Relaxed structures from a DFT study of Sb on In's site in free-standing monolayer InSe

They can include metastable forms and reference structures, such as a clean host or a free molecule. Learned potentials proposed many of the starting structures, and made any amorphous part.

A slab (In71SbSe72), relaxed in rev-vdW-DF2:
144
Lattice="24.2958 0 0 -12.1479 21.0408 0 0 0 21" pbc="T T F"
Se 12.148 2.339 7.744
Se 10.123 5.845 7.742
Se 14.172 5.845 7.743
Se -4.048 9.353 7.742
Se 4.047 9.352 7.741
Se 8.1 9.352 7.742
Se 12.148 9.353 7.743
Se 16.196 9.352 7.743
Se -6.072 12.859 7.741
Se -2.025 12.858 7.749
Se 2.025 12.858 7.748
Se 6.072 12.858 7.741
Se -2.025 19.869 7.742
Se 2.025 19.869 7.743
Se 4.045 2.333 7.775
Se 8.093 2.339 7.754
Se 16.202 2.339 7.755
Se 20.251 2.332 7.777
Se -2.021 5.84 7.768
Se 2.021 5.84 7.767
Se 6.073 5.84 7.755
Se 18.222 5.84 7.756
Se 0 9.345 7.76
Se 10.127 12.862 7.754
Se 14.168 12.862 7.754
Se -8.1 16.368 7.764
Se -4.056 16.367 7.76
Se 0 16.365 7.75
Se 4.056 16.367 7.76
Se 8.1 16.368 7.764
Se 12.148 16.369 7.778
Se -6.08 19.868 7.765
Se 6.08 19.869 7.766
Se 0 2.275 7.903
Se -10.177 19.902 7.903
Se 10.178 19.902 7.905
In 8.104 -0.001 9.04
In 12.147 -0.001 9.029
In 16.192 -0.002 9.04
In 10.123 3.508 9.034
In 14.172 3.508 9.034
In -4.053 7.021 9.041
In 4.053 7.02 9.04
In 8.101 7.015 9.034
In 12.147 7.015 9.031
In 16.194 7.015 9.035
In -6.074 10.521 9.029
In -2.027 10.521 9.04
In 2.028 10.521 9.039
In 6.074 10.52 9.029
In 10.124 10.519 9.035
In 14.171 10.52 9.035
In -8.095 14.02 9.041
In -4.051 14.024 9.039
In 0 14.026 9.038
In 4.051 14.024 9.039
In 8.095 14.02 9.04
In -2.025 17.535 9.04
In 2.024 17.534 9.04
In 4.064 0.003 9.073
In 20.232 0.002 9.074
In 2.038 3.516 9.071
In 6.074 3.507 9.053
In 18.221 3.507 9.054
In 22.259 3.516 9.072
In 0 7.014 9.061
In 12.148 14.025 9.056
In -6.077 17.533 9.061
In 6.076 17.533 9.061
In 10.118 17.517 9.073
In 14.178 17.517 9.073
In 0.001 0.002 9.376
In 12.147 0 11.834
In 10.126 3.511 11.84
In 14.169 3.511 11.84
In -4.067 7.046 11.847
In 4.067 7.046 11.846
In 8.105 7.016 11.84
In 12.147 7.015 11.838
In 16.19 7.016 11.841
In -6.076 10.52 11.836
In -2.028 10.526 11.846
In 2.028 10.525 11.846
In 6.075 10.519 11.835
In 10.126 10.516 11.842
In 14.169 10.516 11.842
In -8.08 13.995 11.847
In -4.047 14.021 11.846
In 0 14.026 11.843
In 4.047 14.02 11.846
In 8.08 13.994 11.847
In -2.02 17.534 11.846
In 2.02 17.533 11.846
In -4.016 21.038 11.846
In 4.015 21.038 11.846
In 4.142 0.007 11.869
In 20.154 0.006 11.87
In 6.08 3.511 11.862
In 18.215 3.511 11.862
In 2.085 3.579 11.866
In 22.212 3.579 11.866
In 0 7.026 11.869
In 12.148 14.019 11.865
In 10.085 17.447 11.87
In 14.211 17.447 11.869
In -6.066 17.527 11.87
In 6.065 17.527 11.87
Sb -12.148 21.038 12.43
Se 8.11 2.338 13.136
Se 12.147 2.337 13.126
Se 16.185 2.338 13.136
Se 10.127 5.846 13.131
Se 14.168 5.846 13.131
Se 6.082 5.855 13.136
Se 18.213 5.856 13.136
Se 12.148 9.347 13.133
Se -4.058 9.372 13.141
Se 0 9.37 13.141
Se 4.058 9.372 13.141
Se 8.099 9.352 13.129
Se 16.196 9.353 13.129
Se -6.06 12.84 13.142
Se 6.06 12.839 13.142
Se 10.118 12.846 13.14
Se 14.178 12.847 13.141
Se -2.022 12.86 13.137
Se 2.021 12.86 13.137
Se -4.035 16.355 13.14
Se 0 16.361 13.134
Se 4.034 16.355 13.14
Se -2.003 19.868 13.14
Se 2.002 19.868 13.14
Se 4.062 2.341 13.174
Se 20.234 2.342 13.174
Se -2.054 5.908 13.162
Se 2.054 5.908 13.162
Se -8.057 16.305 13.166
Se 8.057 16.304 13.165
Se 12.148 16.353 13.176
Se -6.004 19.864 13.166
Se 6.003 19.863 13.165
Se 0 2.657 13.253
Se -9.845 19.708 13.259
Se 9.844 19.706 13.259

A slab (In71SbSe72, charge -1, net moment 1 μB), relaxed in rev-vdW-DF2:
144
Lattice="24.2958 0 0 -12.1479 21.0408 0 0 0 21" pbc="T T F"
Se 0.001 2.425 7.425
Se 10.049 19.827 7.436
Se 20.206 2.358 7.494
Se -2.047 5.918 7.535
Se 5.996 19.849 7.533
Se 12.118 2.335 7.632
Se 16.159 2.341 7.574
Se 2.041 5.852 7.61
Se 14.151 5.856 7.618
Se 18.197 5.873 7.575
Se 4.056 9.346 7.644
Se -4.068 9.389 7.61
Se 0 9.374 7.607
Se 16.182 9.376 7.635
Se -2.042 12.877 7.646
Se 2.019 12.858 7.632
Se 6.08 12.851 7.644
Se 4.028 16.349 7.608
Se 8.099 16.345 7.613
Se -0.028 16.365 7.646
Se 1.98 19.865 7.607
Se 4.061 2.255 7.734
Se 8.078 2.325 7.675
Se 6.071 5.82 7.665
Se 10.111 5.841 7.651
Se 8.101 9.349 7.658
Se 12.143 9.362 7.653
Se -6.095 12.896 7.667
Se 10.142 12.872 7.668
Se 14.171 12.881 7.679
Se -4.089 16.385 7.702
Se 12.223 16.397 7.741
Se -2.069 19.866 7.663
Se -8.157 16.434 7.809
Se -6.161 19.883 7.805
Se -10.237 19.936 7.861
In -2.031 3.538 8.719
In 8.063 21.027 8.721
In 1.99 3.49 8.848
In 18.198 3.518 8.831
In 16.162 0.002 8.864
In 24.007 0.172 8.886
In 10.107 3.503 8.944
In 14.152 3.511 8.896
In -0.006 7.023 8.865
In 4.05 7.009 8.935
In 8.092 7.009 8.946
In 12.137 7.018 8.93
In 16.181 7.026 8.897
In 20.225 7.037 8.867
In -6.087 10.542 8.924
In -2.03 10.527 8.908
In 2.024 10.52 8.918
In 6.074 10.518 8.941
In 10.122 10.527 8.948
In 14.165 10.534 8.947
In -0.004 14.026 8.93
In 4.046 14.023 8.918
In 8.1 14.026 8.937
In 2.013 17.532 8.907
In 6.06 17.531 8.865
In 10.117 17.569 8.856
In -0.028 21.037 8.921
In 8.076 0 8.987
In 6.066 3.494 8.981
In -4.06 14.036 8.964
In 12.153 14.04 8.986
In 16.183 14.045 8.992
In -2.04 17.534 8.963
In -6.083 17.537 9.064
In -10.152 17.617 9.168
In -8.183 21.023 9.161
In 20.219 0.036 11.526
In 22.231 3.492 11.526
In 18.202 3.515 11.64
In 16.206 0.002 11.673
In 2.064 3.479 11.662
In 14.169 3.508 11.704
In -0.004 6.994 11.672
In 4.049 6.994 11.745
In 12.145 7.014 11.739
In 16.192 7.012 11.706
In 20.249 6.995 11.676
In -6.059 10.496 11.732
In -2.014 10.5 11.718
In 2.029 10.506 11.727
In 0.015 14.014 11.738
In 4.059 14.023 11.727
In 8.109 14.03 11.746
In 2.043 17.53 11.716
In 6.082 17.541 11.673
In 10.154 17.506 11.67
In 0.025 21.037 11.729
In 6.08 3.485 11.789
In 10.124 3.504 11.753
In 8.096 7.008 11.756
In 6.075 10.515 11.751
In 10.124 10.524 11.758
In 14.173 10.52 11.756
In -8.066 13.981 11.794
In -4.029 14.006 11.774
In 12.167 14.034 11.794
In -1.999 17.523 11.773
Sb -11.986 20.922 11.804
In -3.993 21.032 11.789
In -6.029 17.507 11.87
In -10.031 17.578 11.999
In -8.088 20.941 11.992
Se -0.06 2.287 12.89
Se 20.253 2.33 12.877
Se -2.02 5.775 12.924
Se 6.121 19.897 12.927
Se 10.104 19.939 12.897
Se 12.166 2.335 13.018
Se 16.212 2.337 12.964
Se 1.993 5.798 12.981
Se 10.128 5.845 13.038
Se 14.18 5.838 13.006
Se 18.227 5.826 12.966
Se -4.03 9.307 13
Se 0.005 9.312 12.997
Se 4.043 9.335 13.028
Se 8.098 9.349 13.042
Se 12.148 9.344 13.04
Se 16.206 9.333 13.02
Se -1.993 12.822 13.032
Se 2.042 12.843 13.02
Se 6.079 12.864 13.029
Se 0.043 16.35 13.03
Se 4.08 16.374 12.996
Se 8.112 16.406 12.986
Se 2.065 19.873 12.998
Se 8.119 2.338 13.074
Se 4.025 2.36 13.078
Se 6.071 5.843 13.051
Se -6.034 12.801 13.063
Se 14.179 12.839 13.077
Se 10.12 12.86 13.053
Se -8.017 16.259 13.149
Se -3.98 16.323 13.099
Se 12.115 16.378 13.081
Se -5.942 19.854 13.145
Se -1.958 19.863 13.061
Se -9.761 19.67 13.575

A slab (In71SbSe72, charge -2), relaxed in rev-vdW-DF2:
144
Lattice="24.2958 0 0 -12.1479 21.0408 0 0 0 21" pbc="T T F"
Se 9.983 19.783 7.277
Se 16.191 2.346 7.537
Se 14.16 5.848 7.546
Se 18.22 5.854 7.541
Se 12.139 9.348 7.546
Se 16.195 9.358 7.542
Se -6.058 12.852 7.541
Se 14.173 12.869 7.54
Se 4.032 16.347 7.533
Se 8.087 16.33 7.513
Se 2.004 19.872 7.544
Se 6.029 19.866 7.499
Se -0.012 2.347 7.586
Se 8.053 2.338 7.619
Se 12.122 2.339 7.568
Se 20.285 2.389 7.573
Se 6.045 5.798 7.63
Se 10.101 5.835 7.578
Se -4.037 9.344 7.552
Se 0.005 9.314 7.601
Se 4.033 9.304 7.598
Se 8.084 9.327 7.576
Se -2.021 12.847 7.57
Se 2.02 12.832 7.571
Se 6.064 12.828 7.557
Se 10.126 12.855 7.552
Se -8.05 16.356 7.558
Se -4.055 16.379 7.589
Se -0.012 16.361 7.566
Se 12.198 16.398 7.576
Se -10.09 19.853 7.624
Se -2.051 19.87 7.576
Se 2.007 5.747 7.724
Se -2.014 5.811 7.652
Se 3.982 2.266 7.819
Se -6.162 19.902 7.76
In 11.963 20.918 8.743
In 8.123 21.017 8.71
In 16.189 0.001 8.82
In 14.166 3.507 8.832
In 18.229 3.512 8.83
In 12.136 7.015 8.841
In 16.197 7.019 8.828
In -6.064 10.525 8.831
In 10.117 10.522 8.84
In 14.168 10.542 8.825
In 4.048 14.017 8.839
In 8.095 14.022 8.833
In 12.157 14.065 8.831
In 2.022 17.531 8.832
In 6.079 17.524 8.792
In 10.132 17.572 8.768
In -0.019 21.033 8.848
In 10.093 3.497 8.874
In -0.004 6.99 8.949
In 4.029 6.974 8.933
In 8.071 6.992 8.879
In 20.244 7.011 8.862
In -2.022 10.506 8.862
In 2.02 10.498 8.88
In 6.056 10.497 8.862
In -8.084 14.038 8.85
In -4.054 14.03 8.852
In 0 14.02 8.853
In -6.09 17.51 8.945
In -2.035 17.534 8.872
In -4.065 21.038 8.916
In -1.971 3.465 8.988
In 6.035 3.474 8.973
In -10.049 17.526 9.003
In 1.923 3.407 9.099
In -8.228 20.973 9.162
In 20.301 0.046 11.516
Sb -11.831 20.555 11.512
In 16.239 0.007 11.626
In 14.178 3.51 11.638
In 18.237 3.526 11.633
In 12.144 7.022 11.646
In 16.198 7.025 11.633
In -6.073 10.544 11.635
In 10.123 10.535 11.645
In 14.168 10.549 11.63
In 4.061 14.035 11.646
In 8.111 14.046 11.639
In 12.169 14.079 11.637
In 2.036 17.538 11.638
In 6.09 17.54 11.598
In 10.137 17.567 11.578
In 10.111 3.504 11.681
In -4.054 7.041 11.661
In 4.039 7.008 11.734
In 8.084 7.007 11.686
In -2.024 10.521 11.67
In 2.026 10.519 11.688
In 6.072 10.526 11.667
In -4.053 14.033 11.662
In 0.007 14.029 11.658
In -8.092 14.095 11.657
In -2.028 17.534 11.68
In -3.989 21.035 11.711
In 0.036 21.035 11.653
In -1.898 3.462 11.816
In 6.043 3.485 11.775
In -0.005 7.007 11.755
In -6.128 17.508 11.755
In -10.342 17.92 11.807
In 1.863 3.405 11.93
In -8.168 20.941 12.019
Se 10.204 19.947 12.79
Se 12.166 2.339 12.936
Se 16.204 2.344 12.916
Se 20.217 2.315 12.909
Se 14.173 5.851 12.924
Se 18.204 5.857 12.935
Se -4.069 9.382 12.949
Se 8.107 9.364 12.948
Se 12.151 9.36 12.926
Se 16.19 9.364 12.913
Se -6.074 12.854 12.934
Se -2.016 12.865 12.944
Se 2.04 12.876 12.947
Se 6.086 12.874 12.936
Se 10.134 12.871 12.918
Se 14.171 12.866 12.92
Se -8.166 16.355 12.946
Se 0.025 16.368 12.941
Se 4.068 16.381 12.914
Se 8.088 16.385 12.903
Se 2.077 19.875 12.926
Se 6.146 19.886 12.86
Se 8.131 2.339 13.013
Se -2.084 5.898 12.985
Se 2.036 5.888 13.036
Se 6.089 5.862 13.019
Se 10.136 5.854 12.955
Se -0.004 9.388 12.99
Se 4.062 9.382 12.983
Se -4.024 16.345 12.975
Se 12.068 16.371 12.964
Se -5.919 19.845 13.028
Se -1.94 19.864 12.98
Se 4.05 2.358 13.104
Se -0.082 2.586 13.413
Se -9.576 19.606 13.723
